Relaxed surfaces of CsMg4SbTe3 (P21)

Miller indices refer to the conventional cell with roughly a = 6.5 Å, b = 6.5 Å, c = 15.0 Å, beta = 102.4°. A slab's termination, or an adsorbate's site, needn't be the most stable one. Unless it was free, the lattice is the bulk crystal's, which may come from another functional.

A (001) slab (2 Cs, 8 Mg, 2 Sb and 6 Te atoms), relaxed in r2SCAN+rVV10:
18
Lattice="6.6062 0 0 0 6.6211 0 0 0 30.264" pbc="T T F"
Sb 0.013 1.655 9.536
Te 3.313 4.962 9.728
Mg 1.606 0.055 11.132
Mg 5.022 0.054 11.127
Mg 1.606 3.251 11.134
Mg 5.022 3.25 11.133
Te 3.315 1.651 12.898
Te 0.01 4.963 12.897
Cs 0.013 1.653 15.15
Cs 3.311 4.963 15.114
Te 3.314 1.653 17.367
Te 0.009 4.962 17.366
Mg 1.718 3.365 19.132
Mg 4.908 3.365 19.137
Mg 1.718 6.561 19.13
Mg 4.908 6.561 19.131
Te 0.01 1.652 20.536
Sb 3.311 4.965 20.728

A (001) slab (4 Cs, 16 Mg, 4 Sb and 12 Te atoms), relaxed in r2SCAN+rVV10 with the first 20 atoms held:
36
Lattice="6.6062 0 0 0 6.6211 0 0 0 44.4414" pbc="T T F"
Cs 0.004 1.652 15.146
Cs 3.32 4.962 15.118
Te 3.301 1.634 17.372
Te 0.028 4.968 17.379
Mg 4.91 3.356 18.829
Mg 1.689 3.346 19.048
Mg 4.918 6.59 19.042
Te 6.552 1.713 20.617
Sb 3.39 4.888 20.626
Mg 1.77 6.614 22.074
Mg 4.878 3.304 22.367
Sb 3.258 1.577 23.816
Te 0.096 5.024 23.824
Mg 4.959 0.036 25.394
Mg 1.73 3.279 25.399
Mg 1.738 0.045 25.613
Te 0.013 1.657 27.062
Te 3.347 4.945 27.07
Cs 3.328 1.652 29.323
Cs 0.037 4.962 29.296
Sb 0.013 1.657 9.536
Te 3.313 4.965 9.728
Mg 1.606 0.057 11.132
Mg 5.022 0.057 11.127
Mg 1.606 3.253 11.134
Mg 5.022 3.253 11.133
Te 3.315 1.654 12.898
Te 0.01 4.966 12.897
Te 0.032 1.656 31.545
Te 3.333 4.964 31.544
Mg 1.625 3.367 33.315
Mg 5.042 3.368 33.309
Mg 1.626 6.563 33.309
Mg 5.042 6.564 33.307
Te 3.334 1.654 34.713
Sb 0.029 4.968 34.905
